Relaxed point defects in Cu2GeS3 (Imm2)

Each is one defect in a periodic cell, named by the atoms that it adds and removes. Nearby atoms may have rearranged, and its site needn't be the most stable one. Unless it was free, the lattice is the bulk crystal's, which may come from another functional.

One Ge vacancy (Cu18Ge8S27, charge +2, atomic moments summing to 1.6 μB), loosely relaxed in r2SCAN:
53
Lattice="0 -11.1049 0 -5.6226 -5.5525 -7.9149 5.6226 -5.5525 -7.9149" pbc="T T T"
Cu -0.015 -14.689 -15.788
Cu 0.006 -18.598 -15.739
S -0.016 -20.391 -14.503
S -0.014 -16.625 -14.494
S 0.011 -12.958 -14.459
Cu -1.823 -20.275 -13.262
Cu 1.782 -20.283 -13.277
Cu -1.823 -12.994 -13.242
Ge -1.878 -16.657 -13.059
Ge 1.874 -16.67 -13.057
S -1.856 -14.773 -11.852
S -1.842 -18.526 -11.836
S 1.899 -18.532 -11.836
S 1.891 -14.799 -11.848
S -1.895 -11.061 -11.816
S 1.87 -11.064 -11.819
Cu 0.015 -18.515 -10.564
Cu -0.001 -14.814 -10.573
Cu -3.707 -18.476 -10.539
Cu 3.733 -18.462 -10.513
Cu -3.726 -14.854 -10.525
Cu 3.725 -14.871 -10.492
Ge -3.779 -11.133 -10.383
Ge -0.012 -11.123 -10.416
Ge 3.723 -11.143 -10.369
S -3.707 -16.661 -9.177
S 0.007 -16.65 -9.182
S -3.745 -12.991 -9.175
S 0.01 -12.98 -9.193
S 3.776 -13.006 -9.158
S -3.75 -9.23 -9.209
S 0.003 -9.242 -9.21
S 3.753 -9.233 -9.198
S 3.729 -16.665 -9.101
Cu -1.873 -13.002 -7.909
Cu 1.869 -13.005 -7.906
Cu -1.891 -9.233 -7.942
Cu 1.858 -9.219 -7.933
Ge -1.946 -5.565 -7.886
Ge 1.933 -5.573 -7.862
S -1.89 -14.823 -6.577
S 1.882 -14.82 -6.563
S -1.87 -7.398 -6.586
S -1.867 -11.086 -6.544
S 1.864 -11.084 -6.542
S 1.868 -7.405 -6.55
Cu -0.028 -14.797 -5.313
Cu -3.79 -7.478 -5.339
Cu -0.029 -7.452 -5.277
Ge -0.008 -11.119 -5.097
S 0.019 -12.986 -3.897
S 0.012 -9.244 -3.894
S -0.02 -5.536 -3.895

One Ge vacancy (Cu18Ge8S27, charge -3, atomic moments summing to 0.8 μB), loosely relaxed in r2SCAN:
53
Lattice="0 -11.1049 0 -5.6226 -5.5525 -7.9149 5.6226 -5.5525 -7.9149" pbc="T T T"
Cu 0.006 -18.606 -15.651
Cu -0.024 -14.718 -15.74
S -0.01 -12.814 -14.593
S -0.044 -20.469 -14.501
S 0.035 -16.623 -14.486
Cu 1.767 -20.336 -13.307
Cu -1.757 -12.946 -13.248
Cu 1.714 -12.94 -13.242
Ge -1.857 -16.662 -13.039
Ge 1.872 -16.662 -13.027
S -1.865 -18.535 -11.868
S 1.902 -18.539 -11.866
S -1.877 -14.774 -11.885
S 1.885 -14.773 -11.878
S 1.85 -11.065 -11.879
S -1.887 -11.071 -11.833
Cu -0.002 -18.503 -10.573
Cu -0.02 -14.828 -10.593
Cu 3.696 -14.857 -10.506
Cu -3.741 -14.848 -10.537
Cu -3.715 -7.374 -10.508
Cu 3.703 -7.383 -10.489
Ge -3.749 -11.14 -10.367
Ge -0.005 -11.122 -10.449
Ge 3.708 -11.149 -10.371
S -3.674 -16.645 -9.176
S 0.014 -16.642 -9.186
S -3.746 -12.991 -9.169
S 0.024 -12.968 -9.22
S 3.812 -12.992 -9.154
S 3.784 -9.255 -9.185
S -3.741 -9.242 -9.199
S 0.016 -9.248 -9.229
S 3.698 -16.658 -9.136
Cu -1.872 -12.981 -7.893
Cu 1.881 -12.986 -7.906
Cu -1.884 -9.234 -7.918
Cu 1.865 -9.24 -7.926
Ge -1.947 -5.58 -7.863
Ge 1.942 -5.579 -7.849
S -1.863 -14.834 -6.58
S 1.846 -14.829 -6.57
S -1.865 -7.386 -6.561
S 1.875 -7.394 -6.555
S -1.838 -11.078 -6.536
S 1.892 -11.084 -6.538
Cu 3.771 -14.805 -5.334
Cu -0.014 -7.412 -5.257
Cu -0.032 -3.741 -5.267
Ge 0.005 -11.13 -5.078
S 0.015 -12.982 -3.885
S -0.003 -9.253 -3.899
S 0.004 -5.549 -3.871

One Ge vacancy (Cu18Ge8S27, charge -1, atomic moments summing to 0.8 μB), loosely relaxed in r2SCAN:
53
Lattice="0 -11.1049 0 -5.6226 -5.5525 -7.9149 5.6226 -5.5525 -7.9149" pbc="T T T"
Cu -0.003 -14.704 -15.762
Cu 0.02 -18.614 -15.675
S -0.059 -20.447 -14.485
S -0.007 -16.625 -14.497
S -0.025 -12.866 -14.532
Cu 1.753 -20.309 -13.31
Cu 1.763 -12.977 -13.28
Cu -1.824 -12.966 -13.232
Ge -1.871 -16.664 -13.062
Ge 1.877 -16.66 -13.029
S -1.83 -18.532 -11.858
S 1.919 -18.537 -11.855
S -1.851 -14.782 -11.869
S 1.901 -14.779 -11.858
S -1.905 -11.06 -11.815
S 1.851 -11.068 -11.844
Cu 0.03 -18.497 -10.571
Cu 0.005 -14.823 -10.576
Cu -3.674 -18.471 -10.523
Cu 3.738 -18.475 -10.508
Cu -3.712 -14.851 -10.519
Cu 3.734 -14.852 -10.508
Ge -3.781 -11.137 -10.36
Ge -0.013 -11.12 -10.423
Ge 3.71 -11.148 -10.37
S -3.692 -16.653 -9.165
S 0.002 -16.645 -9.181
S -3.747 -12.99 -9.159
S 0.021 -12.97 -9.207
S 3.801 -12.993 -9.161
S -3.747 -9.233 -9.192
S 0.009 -9.239 -9.221
S 3.774 -9.245 -9.201
S 3.708 -16.652 -9.136
Cu -1.866 -12.98 -7.894
Cu 1.886 -12.977 -7.909
Cu -1.879 -9.233 -7.923
Cu 1.872 -9.241 -7.94
Ge -1.944 -5.567 -7.856
Ge 1.942 -5.568 -7.864
S -1.879 -14.82 -6.564
S 1.85 -14.819 -6.576
S -1.862 -7.393 -6.556
S 1.874 -7.398 -6.573
S -1.862 -11.078 -6.537
S 1.865 -11.079 -6.545
Cu 3.749 -14.784 -5.326
Cu -0.005 -7.424 -5.266
Cu -0.032 -3.72 -5.28
Ge -0.002 -11.122 -5.084
S 0.045 -12.976 -3.884
S 0.028 -9.247 -3.896
S -0.005 -5.538 -3.884

One Ge vacancy (Cu18Ge8S27, charge +1, atomic moments summing to 2.5 μB), loosely relaxed in r2SCAN:
53
Lattice="0 -11.1049 0 -5.6226 -5.5525 -7.9149 5.6226 -5.5525 -7.9149" pbc="T T T"
Cu -0.006 -14.7 -15.779
Cu 0.017 -18.594 -15.739
S -0.012 -20.376 -14.487
S -0.014 -16.631 -14.496
S 0.021 -12.961 -14.454
Cu 1.789 -20.291 -13.274
Cu -1.819 -12.988 -13.258
Ge -1.881 -16.657 -13.054
Ge 1.868 -16.663 -13.048
S -1.859 -14.771 -11.859
S -1.841 -18.53 -11.843
S 1.901 -18.53 -11.839
S 1.892 -14.795 -11.845
S -1.892 -11.06 -11.824
S 1.867 -11.069 -11.824
Cu 0.016 -18.509 -10.566
Cu -0.004 -14.822 -10.573
Cu -3.702 -18.474 -10.541
Cu 3.735 -18.47 -10.51
Cu -3.725 -14.857 -10.526
Cu 3.729 -14.874 -10.489
Ge -3.781 -11.133 -10.388
Ge -0.014 -11.121 -10.414
Ge 3.72 -11.14 -10.367
S -3.708 -16.659 -9.181
S -0.002 -16.648 -9.182
S -3.739 -12.988 -9.183
S 0.014 -12.98 -9.2
S 3.781 -13 -9.163
S -3.749 -9.232 -9.216
S 0.002 -9.239 -9.213
S 3.762 -9.236 -9.19
S 3.709 -16.669 -9.11
Cu -1.87 -12.989 -7.908
Cu 1.873 -12.995 -7.909
Cu -1.893 -9.241 -7.942
Cu 1.858 -9.234 -7.933
Ge -1.953 -5.573 -7.873
Ge 1.923 -5.576 -7.851
S -1.886 -14.82 -6.582
S 1.869 -14.814 -6.565
S -1.86 -7.404 -6.583
S 1.863 -7.411 -6.558
S -1.874 -11.082 -6.542
S 1.862 -11.085 -6.541
Cu -0.033 -14.805 -5.307
Cu 3.789 -14.736 -5.349
Cu -3.782 -7.462 -5.329
Cu -0.023 -7.442 -5.271
Ge -0.013 -11.116 -5.092
S 0.02 -12.984 -3.898
S 0.009 -9.245 -3.894
S -0.025 -5.537 -3.898

One Ge vacancy (Cu18Ge8S27), loosely relaxed in HSE06:
53
Lattice="0 -11.1049 0 -5.6226 -5.5525 -7.9149 5.6226 -5.5525 -7.9149" pbc="T T T"
S -0.165 -20.484 -14.595
S 0.063 -16.769 -14.404
Cu 1.742 -20.424 -13.353
Ge -1.851 -16.653 -13.031
Ge 1.947 -16.711 -13.025
S -1.686 -14.746 -11.978
S 1.916 -18.572 -11.894
S -1.847 -18.46 -11.832
S 1.946 -14.905 -11.788
S 1.876 -11.058 -11.804
S -1.881 -11.019 -11.802
Cu 0.034 -18.525 -10.58
Cu -3.56 -14.785 -10.64
Cu 3.74 -18.467 -10.532
Cu -3.731 -18.442 -10.51
Cu 0.034 -14.831 -10.525
Ge -3.757 -11.088 -10.386
Ge -0.01 -11.131 -10.394
Ge 3.752 -11.078 -10.402
S -3.697 -12.948 -9.26
S 0.029 -16.655 -9.161
S -3.572 -16.567 -9.246
S 0.014 -12.955 -9.214
S 3.74 -12.912 -9.222
S 0.004 -9.273 -9.248
S -3.74 -9.224 -9.229
S 3.751 -9.235 -9.204
S 3.686 -16.585 -9.018
Ge -1.932 -16.619 -7.875
Cu -1.879 -12.965 -7.896
Cu 1.859 -12.947 -7.893
Cu -1.883 -9.283 -7.948
Cu 1.841 -9.278 -7.939
Ge 1.77 -5.501 -7.732
S 5.041 -5.689 -7.482
S -1.885 -7.374 -6.671
S -1.89 -14.826 -6.588
S 1.814 -7.387 -6.624
S 1.819 -14.775 -6.531
S -1.822 -11.078 -6.504
S 1.896 -11.072 -6.495
Cu -0.079 -14.779 -5.252
Cu 3.706 -14.712 -5.26
Cu -0.087 -7.404 -5.279
Ge 0.032 -11.091 -5.071
Cu 3.375 -7.325 -5.08
Cu -3.267 -7.447 -4.944
S 0.028 -12.916 -3.891
S 0.107 -9.238 -3.92
S -0.007 -5.517 -3.881
Cu -1.767 -9.25 -2.62
Cu 0.008 -4.196 -0.212
Cu 0.019 -7.516 -0.076

One Ge vacancy (Cu18Ge8S27, charge -1, atomic moments summing to 2.5 μB), relaxed in HSE06:
53
Lattice="0 -11.1049 0 -5.6226 -5.5525 -7.9149 5.6226 -5.5525 -7.9149" pbc="T T T"
Cu 0.006 -14.655 -15.757
Cu -0.002 -18.622 -15.737
S -0.065 -12.8 -14.56
S -0.029 -20.447 -14.514
S 0.002 -16.629 -14.469
Cu 1.768 -20.34 -13.297
Cu 1.73 -13.01 -13.344
Ge -1.862 -16.655 -13.061
Ge 1.875 -16.656 -13.027
S -1.84 -18.507 -11.879
S 1.894 -18.522 -11.886
S -1.845 -14.809 -11.886
S 1.889 -14.796 -11.895
S -1.869 -11.08 -11.768
S 1.888 -11.098 -11.784
Cu 0.017 -18.501 -10.566
Cu 0.011 -14.843 -10.574
Cu -3.699 -18.454 -10.518
Cu 3.717 -18.459 -10.506
Cu -3.715 -14.893 -10.52
Cu 3.718 -14.883 -10.514
Ge -3.763 -11.123 -10.352
Ge 0.015 -11.114 -10.393
Ge 3.738 -11.115 -10.358
S -3.75 -12.978 -9.197
S 0.011 -12.957 -9.218
S 3.781 -12.968 -9.208
S -3.755 -9.254 -9.213
S 0.001 -9.262 -9.222
S 3.778 -9.256 -9.21
S -3.708 -16.665 -9.107
S -0.001 -16.65 -9.146
S 3.711 -16.661 -9.104
Cu -1.876 -12.995 -7.901
Cu 1.878 -12.994 -7.918
Cu -1.891 -9.238 -7.915
Cu 1.871 -9.24 -7.935
Ge 1.935 -5.567 -7.864
Ge -1.935 -5.57 -7.847
S -1.882 -14.849 -6.572
S 1.87 -14.844 -6.588
S -1.883 -7.374 -6.563
S 1.867 -7.376 -6.589
S -1.856 -11.088 -6.494
S 1.875 -11.086 -6.507
Cu 3.771 -14.761 -5.35
Cu -0.016 -7.432 -5.281
Cu 3.767 -7.435 -5.337
Cu -0.022 -3.716 -5.295
Ge 0.004 -11.115 -5.065
S 0.023 -12.964 -3.908
S 0.02 -9.268 -3.907
S 0.007 -5.546 -3.847

One Ge vacancy (Cu18Ge8S27, charge -2, atomic moments summing to 1.6 μB), loosely relaxed in HSE06:
53
Lattice="0 -11.1049 0 -5.6226 -5.5525 -7.9149 5.6226 -5.5525 -7.9149" pbc="T T T"
Cu 0.015 -18.587 -15.72
Cu 0.036 -14.671 -15.744
S -0.032 -20.398 -14.482
S 0.011 -16.625 -14.459
S -0.086 -12.837 -14.532
Ge -1.858 -16.664 -13.054
Ge 1.877 -16.667 -13.023
S -1.855 -18.513 -11.894
S 1.907 -18.52 -11.882
S -1.844 -14.802 -11.896
S 1.899 -14.8 -11.895
S -1.893 -11.059 -11.785
S 1.875 -11.088 -11.813
Cu 0.01 -18.5 -10.575
Cu 0.013 -14.848 -10.576
Cu 3.715 -18.454 -10.484
Cu -3.697 -18.45 -10.516
Cu -3.707 -14.9 -10.517
Cu 3.722 -14.891 -10.508
Ge -3.755 -11.131 -10.352
Ge 0.009 -11.12 -10.427
Ge 3.717 -11.132 -10.358
S -3.741 -12.978 -9.205
S 3.793 -12.972 -9.198
S 0.012 -12.95 -9.233
S -3.741 -9.252 -9.214
S 0.01 -9.268 -9.238
S 3.788 -9.263 -9.207
S -3.712 -16.666 -9.105
S -0.003 -16.656 -9.148
S 3.715 -16.654 -9.082
Cu -1.877 -12.987 -7.9
Cu 1.879 -12.987 -7.919
Cu 1.877 -9.251 -7.938
Cu -1.877 -9.241 -7.914
Ge 1.939 -5.556 -7.858
Ge -1.945 -5.564 -7.848
S -1.855 -14.847 -6.582
S 1.83 -14.84 -6.592
S -1.863 -7.369 -6.574
S 1.832 -7.374 -6.607
S -1.851 -11.092 -6.497
S 1.875 -11.09 -6.506
Cu -3.881 -7.483 -5.467
Cu -3.829 -14.781 -5.4
Cu 3.751 -14.785 -5.375
Cu -0.019 -7.419 -5.259
Cu 3.718 -7.414 -5.325
Cu -0.028 -3.732 -5.258
Ge 0.005 -11.119 -5.062
S 0.021 -12.953 -3.9
S 0.024 -9.268 -3.903
S 0 -5.547 -3.836

One Ge vacancy (Cu18Ge8S27, charge -4), loosely relaxed in HSE06:
53
Lattice="0 -11.1049 0 -5.6226 -5.5525 -7.9149 5.6226 -5.5525 -7.9149" pbc="T T T"
Cu -0.024 -14.691 -15.733
Cu 0.012 -18.567 -15.589
S -0.024 -12.749 -14.691
S -0.045 -20.539 -14.645
S 0.026 -16.594 -14.404
Cu 1.701 -20.349 -13.351
Cu -1.737 -12.954 -13.301
Cu 1.666 -12.946 -13.295
Ge -1.841 -16.657 -13.006
Ge 1.863 -16.653 -12.991
S -1.874 -18.519 -11.887
S 1.896 -18.524 -11.892
S -1.87 -14.779 -11.894
S 1.892 -14.774 -11.889
S 1.828 -11.052 -11.875
S -1.866 -11.055 -11.829
Cu -0.002 -18.503 -10.579
Cu -0.006 -14.841 -10.582
Cu -3.72 -14.864 -10.507
Cu 3.697 -14.877 -10.479
Ge -0.002 -11.114 -10.475
Cu -3.719 -7.378 -10.495
Cu 3.69 -7.383 -10.478
Ge 3.693 -11.16 -10.366
Ge -3.72 -11.14 -10.366
S -3.761 -12.962 -9.172
S 0.024 -12.928 -9.239
S -3.753 -9.279 -9.2
S 0.011 -9.28 -9.244
S 3.786 -9.29 -9.197
S -3.665 -16.664 -9.14
S 0.014 -16.655 -9.139
S 3.693 -16.677 -9.104
S 3.844 -12.975 -9.148
Cu -1.873 -12.989 -7.9
Cu 1.895 -12.998 -7.919
Cu -1.884 -9.235 -7.91
Cu 1.872 -9.241 -7.919
Ge -1.943 -5.57 -7.849
Ge 1.947 -5.574 -7.842
S -1.867 -14.853 -6.581
S 1.846 -14.851 -6.58
S -1.868 -7.361 -6.573
S 1.865 -7.371 -6.568
S -1.845 -11.089 -6.479
S 1.885 -11.093 -6.481
Cu 3.829 -14.796 -5.406
Cu -0.019 -7.41 -5.264
Cu -0.029 -3.752 -5.261
Ge 0.008 -11.119 -5.065
S 0.009 -12.956 -3.896
S 0.007 -9.271 -3.893
S 0.009 -5.56 -3.819

One Ge vacancy (Cu18Ge8S27, charge -3, atomic moments summing to 0.8 μB), loosely relaxed in HSE06:
53
Lattice="0 -11.1049 0 -5.6226 -5.5525 -7.9149 5.6226 -5.5525 -7.9149" pbc="T T T"
Cu -0.001 -18.661 -15.655
Cu -0.022 -14.665 -15.716
S -0.016 -12.711 -14.616
S -0.031 -20.576 -14.531
S 0.006 -16.63 -14.461
Cu 1.77 -20.366 -13.317
Cu -1.772 -12.939 -13.296
Cu 1.72 -12.926 -13.286
Ge -1.859 -16.656 -13.026
Ge 1.86 -16.654 -13.02
S -1.86 -18.522 -11.905
S 1.898 -18.524 -11.908
S -1.865 -14.784 -11.917
S 1.891 -14.781 -11.916
S -1.887 -11.08 -11.795
S 1.885 -11.076 -11.81
Cu 0.003 -18.498 -10.582
Cu -0.004 -14.846 -10.597
Cu -3.705 -18.467 -10.505
Cu 3.698 -18.46 -10.494
Cu -3.719 -14.88 -10.529
Cu 3.696 -14.89 -10.508
Ge 0.001 -11.116 -10.433
Ge -3.734 -11.126 -10.345
Ge 3.719 -11.131 -10.344
S 0.014 -16.648 -9.158
S -3.758 -12.977 -9.19
S 3.805 -12.981 -9.183
S 0.016 -12.95 -9.237
S -3.755 -9.26 -9.202
S 0.007 -9.271 -9.243
S 3.779 -9.261 -9.204
S -3.663 -16.656 -9.132
S 3.694 -16.661 -9.1
Cu -1.879 -12.987 -7.899
Cu 1.88 -12.993 -7.911
Cu -1.886 -9.232 -7.91
Cu 1.867 -9.235 -7.92
Ge -1.924 -5.567 -7.852
Ge 1.927 -5.568 -7.846
S -1.861 -14.85 -6.585
S 1.839 -14.848 -6.583
S -1.864 -7.365 -6.573
S 1.857 -7.37 -6.572
S -1.852 -11.083 -6.49
S 1.872 -11.085 -6.494
Cu 3.783 -14.826 -5.372
Cu -0.019 -7.405 -5.262
Cu -0.029 -3.744 -5.266
Ge 0.002 -11.116 -5.063
S 0.018 -12.958 -3.9
S 0.008 -9.267 -3.906
S 0.001 -5.545 -3.82

One Ge vacancy (Cu18Ge8S27, charge +1, atomic moments summing to 2.4 μB), relaxed in HSE06:
53
Lattice="0 -11.1049 0 -5.6226 -5.5525 -7.9149 5.6226 -5.5525 -7.9149" pbc="T T T"
Cu 0.004 -18.596 -15.774
Cu -0.01 -14.702 -15.796
S -0.009 -20.357 -14.486
S -0.01 -16.639 -14.469
S 0.019 -12.981 -14.446
Cu 1.806 -20.299 -13.282
Ge -1.883 -16.651 -13.059
Ge 1.868 -16.657 -13.047
S -1.845 -18.508 -11.861
S 1.889 -18.518 -11.868
S -1.861 -14.8 -11.875
S 1.885 -14.815 -11.864
S -1.879 -11.076 -11.785
S 1.882 -11.083 -11.775
Cu 0.014 -18.502 -10.565
Cu -0.002 -14.829 -10.572
Cu -3.707 -18.457 -10.538
Cu 3.725 -18.448 -10.503
Cu -3.722 -14.879 -10.519
Cu 3.735 -14.895 -10.491
Ge -3.771 -11.116 -10.385
Ge -0.007 -11.113 -10.392
Ge 3.732 -11.12 -10.355
S 0 -16.647 -9.156
S -3.751 -12.966 -9.21
S 0.01 -12.957 -9.215
S 3.768 -12.975 -9.198
S -3.756 -9.253 -9.227
S 0.001 -9.258 -9.221
S 3.759 -9.252 -9.209
S -3.715 -16.666 -9.132
S 3.729 -16.666 -9.063
Cu -1.876 -12.992 -7.928
Cu 1.873 -13.002 -7.92
Cu -1.892 -9.244 -7.94
Cu 1.863 -9.232 -7.931
Ge -1.939 -5.566 -7.87
Ge 1.915 -5.566 -7.857
S -1.885 -14.837 -6.596
S 1.864 -14.834 -6.577
S -1.863 -7.383 -6.599
S 1.865 -7.382 -6.579
S -1.873 -11.092 -6.508
S 1.861 -11.089 -6.511
Cu 3.779 -14.73 -5.362
Cu 3.784 -7.459 -5.357
Cu -0.033 -14.797 -5.305
Cu -3.769 -7.465 -5.339
Cu -0.02 -7.445 -5.288
Ge -0.008 -11.108 -5.081
S 0.015 -12.961 -3.906
S 0.008 -9.263 -3.906
S -0.018 -5.543 -3.861

Cu in place of one Ge atom (Cu19Ge8S27, charge -3), loosely relaxed in r2SCAN:
54
Lattice="0 -11.1049 0 -5.6226 -5.5525 -7.9149 5.6226 -5.5525 -7.9149" pbc="T T T"
Cu 0.018 -18.498 -15.734
Cu -0.014 -11.091 -15.714
S -0.007 -20.325 -14.494
S -0.001 -12.97 -14.51
S 0.051 -16.605 -14.444
Cu 1.809 -20.342 -13.251
Cu -1.844 -20.327 -13.232
Cu -1.821 -12.972 -13.197
Cu 1.784 -12.954 -13.189
Ge -1.858 -16.67 -13.037
Ge 1.864 -16.668 -13.022
S -1.839 -11.062 -11.869
S 1.832 -11.06 -11.89
S -1.889 -18.516 -11.832
S 1.895 -18.522 -11.832
S -1.892 -14.799 -11.847
S 1.886 -14.794 -11.841
Cu -0.015 -18.508 -10.561
Cu -0.026 -14.822 -10.58
Cu 3.729 -14.837 -10.525
Ge -0.004 -11.12 -10.454
Cu -3.753 -7.376 -10.511
Cu 3.72 -7.396 -10.5
Ge -3.722 -11.137 -10.407
Ge 3.708 -11.143 -10.401
S 3.723 -16.652 -9.153
S -3.734 -16.646 -9.162
S 0.008 -16.644 -9.184
S -3.742 -12.987 -9.196
S 0.024 -12.959 -9.214
S 3.814 -12.984 -9.167
S 0.015 -9.255 -9.22
S 3.784 -9.258 -9.199
S -3.748 -9.248 -9.218
Cu -1.884 -12.971 -7.903
Cu 1.884 -12.98 -7.91
Cu -1.898 -9.251 -7.93
Cu 1.871 -9.247 -7.929
Cu 5.611 -9.219 -7.902
Ge -1.951 -5.577 -7.831
Ge 1.93 -5.573 -7.828
S -1.872 -14.819 -6.575
S 1.875 -14.819 -6.567
S -1.877 -7.403 -6.561
S 1.885 -7.399 -6.554
S -1.848 -11.083 -6.533
S 1.901 -11.087 -6.536
Cu -0.016 -7.402 -5.266
Cu -0.021 -3.729 -5.281
Ge 0.001 -11.128 -5.107
S 0.003 -12.979 -3.902
S -0.004 -9.247 -3.919
S 0.015 -5.542 -3.881
Cu 1.857 -9.295 -2.624

Cu in place of one Ge atom (Cu19Ge8S27, charge -1, atomic moments summing to 1.8 μB), loosely relaxed in r2SCAN:
54
Lattice="0 -11.1049 0 -5.6226 -5.5525 -7.9149 5.6226 -5.5525 -7.9149" pbc="T T T"
Cu 0.004 -14.745 -15.785
Cu -0.001 -11.129 -15.79
Cu 0.011 -18.554 -15.72
S -0.01 -20.395 -14.482
S 0.002 -16.623 -14.46
S -0.009 -12.932 -14.471
Cu 1.804 -20.342 -13.248
Cu -1.861 -12.968 -13.198
Cu 1.808 -12.967 -13.206
Ge -1.879 -16.669 -13.04
Ge 1.872 -16.666 -13.016
S -1.85 -18.533 -11.849
S 1.901 -18.53 -11.843
S -1.862 -14.791 -11.848
S 1.892 -14.792 -11.836
S -1.885 -11.063 -11.829
S 1.868 -11.062 -11.844
Cu -3.713 -18.501 -10.551
Cu 0.009 -18.51 -10.561
Cu -0.008 -14.819 -10.568
Cu -3.74 -14.83 -10.539
Cu 3.748 -14.81 -10.539
Cu 3.739 -7.409 -10.531
Ge -3.773 -11.133 -10.384
Ge -0.007 -11.123 -10.425
Ge 3.727 -11.137 -10.373
S -3.718 -16.656 -9.191
S 0.002 -16.646 -9.181
S 3.694 -16.644 -9.192
S -3.744 -12.982 -9.178
S 0.015 -12.966 -9.202
S 3.795 -12.982 -9.161
S -3.75 -9.239 -9.206
S 0.004 -9.246 -9.217
S 3.776 -9.243 -9.189
Cu -1.878 -12.972 -7.895
Cu 1.875 -12.974 -7.904
Cu -1.891 -9.245 -7.932
Cu 1.863 -9.247 -7.94
Ge -1.932 -5.561 -7.822
Ge 1.921 -5.557 -7.827
S -1.875 -14.814 -6.566
S 1.871 -14.812 -6.566
S -1.881 -7.4 -6.563
S 1.88 -7.4 -6.574
S -1.863 -11.078 -6.537
S 1.874 -11.077 -6.546
Cu 3.775 -14.794 -5.318
Cu -0.017 -7.408 -5.28
Cu -0.024 -3.717 -5.289
Ge -0.004 -11.12 -5.099
S 0.022 -12.973 -3.907
S 0.019 -9.237 -3.918
S -0.004 -5.532 -3.9

Cu in place of one Ge atom (Cu19Ge8S27, charge +1), relaxed in r2SCAN:
54
Lattice="0 -11.1049 0 -5.6226 -5.5525 -7.9149 5.6226 -5.5525 -7.9149" pbc="T T T"
Cu -0.001 -14.738 -15.787
Cu 0.009 -11.128 -15.809
Cu 0.019 -18.58 -15.742
S -0.022 -20.409 -14.492
S -0.012 -16.638 -14.478
S -0.005 -12.922 -14.477
Cu 1.787 -20.321 -13.262
Cu -1.847 -12.978 -13.207
Cu 1.818 -13.007 -13.231
Ge -1.881 -16.663 -13.051
Ge 1.868 -16.668 -13.03
S -1.84 -18.534 -11.843
S 1.905 -18.538 -11.843
S -1.857 -14.785 -11.847
S 1.896 -14.797 -11.834
S -1.898 -11.072 -11.825
S 1.862 -11.074 -11.844
Cu -3.702 -18.495 -10.559
Cu 0.021 -18.508 -10.569
Cu -0.003 -14.806 -10.578
Cu -3.735 -14.814 -10.549
Ge -3.783 -11.121 -10.391
Ge -0.01 -11.12 -10.423
Ge 3.72 -11.126 -10.386
S -3.718 -16.645 -9.203
S -0.001 -16.644 -9.193
S 3.698 -16.641 -9.198
S -3.74 -12.977 -9.18
S 0.014 -12.969 -9.203
S 3.788 -12.972 -9.163
S -3.752 -9.224 -9.199
S 0.003 -9.239 -9.217
S 3.771 -9.234 -9.19
Cu -1.869 -12.98 -7.906
Cu 1.875 -12.979 -7.912
Cu -1.886 -9.241 -7.937
Cu 1.862 -9.231 -7.945
Ge -1.926 -5.563 -7.826
Ge 1.914 -5.559 -7.833
S -1.886 -14.807 -6.566
S 1.881 -14.806 -6.569
S 1.87 -11.077 -6.555
S -1.879 -7.406 -6.565
S 1.893 -7.402 -6.573
S -1.874 -11.08 -6.54
Cu -0.024 -14.806 -5.306
Cu 3.775 -14.773 -5.315
Cu -0.006 -7.414 -5.294
Ge -0.003 -11.111 -5.114
S 0.034 -12.97 -3.914
S 0.022 -9.227 -3.923
S -0.015 -5.528 -3.905
Cu -1.865 -9.237 -2.626
Cu -1.87 -1.854 -2.633

Cu in place of one Ge atom (Cu19Ge8S27, charge -2, atomic moments summing to 0.9 μB), loosely relaxed in r2SCAN:
54
Lattice="0 -11.1049 0 -5.6226 -5.5525 -7.9149 5.6226 -5.5525 -7.9149" pbc="T T T"
Cu -0.01 -14.779 -15.796
Cu 0.02 -11.127 -15.754
Cu 0.021 -18.535 -15.749
S -0.013 -20.367 -14.506
S 0.013 -16.632 -14.456
S -0.001 -12.957 -14.487
Cu 1.796 -20.344 -13.255
Cu -1.833 -12.969 -13.2
Cu 1.804 -12.949 -13.2
Ge -1.869 -16.662 -13.023
Ge 1.866 -16.662 -13.007
S -1.871 -11.075 -11.851
S 1.856 -11.07 -11.874
S -1.869 -18.538 -11.846
S 1.895 -18.534 -11.839
S -1.883 -14.793 -11.843
S 1.883 -14.787 -11.839
Cu -0.02 -14.82 -10.574
Cu -0.007 -7.408 -10.557
Cu -3.729 -18.477 -10.523
Cu 3.727 -14.834 -10.533
Cu 3.728 -7.41 -10.516
Ge -3.756 -11.119 -10.394
Ge -0.002 -11.121 -10.441
Ge 3.719 -11.141 -10.386
S 3.713 -16.654 -9.172
S -3.713 -16.623 -9.185
S 0.006 -16.643 -9.185
S -3.732 -12.967 -9.189
S 0.02 -12.963 -9.211
S 3.797 -12.986 -9.171
S 0.009 -9.253 -9.217
S 3.776 -9.254 -9.191
S -3.744 -9.229 -9.201
Cu -1.875 -12.971 -7.896
Cu 1.877 -12.979 -7.906
Cu -1.89 -9.24 -7.921
Cu 1.866 -9.247 -7.93
Ge -1.933 -5.568 -7.826
Ge 1.928 -5.577 -7.825
S -1.875 -14.817 -6.569
S 1.868 -14.821 -6.569
S -1.87 -7.39 -6.561
S 1.88 -7.401 -6.558
S -1.859 -11.077 -6.538
S 1.885 -11.082 -6.541
Cu 3.778 -14.799 -5.321
Cu -0.014 -7.403 -5.272
Cu -0.025 -3.719 -5.283
Ge -0.004 -11.114 -5.095
S 0.018 -12.968 -3.904
S 0.002 -9.238 -3.915
S 0 -5.536 -3.897
Cu 1.864 -9.267 -2.629
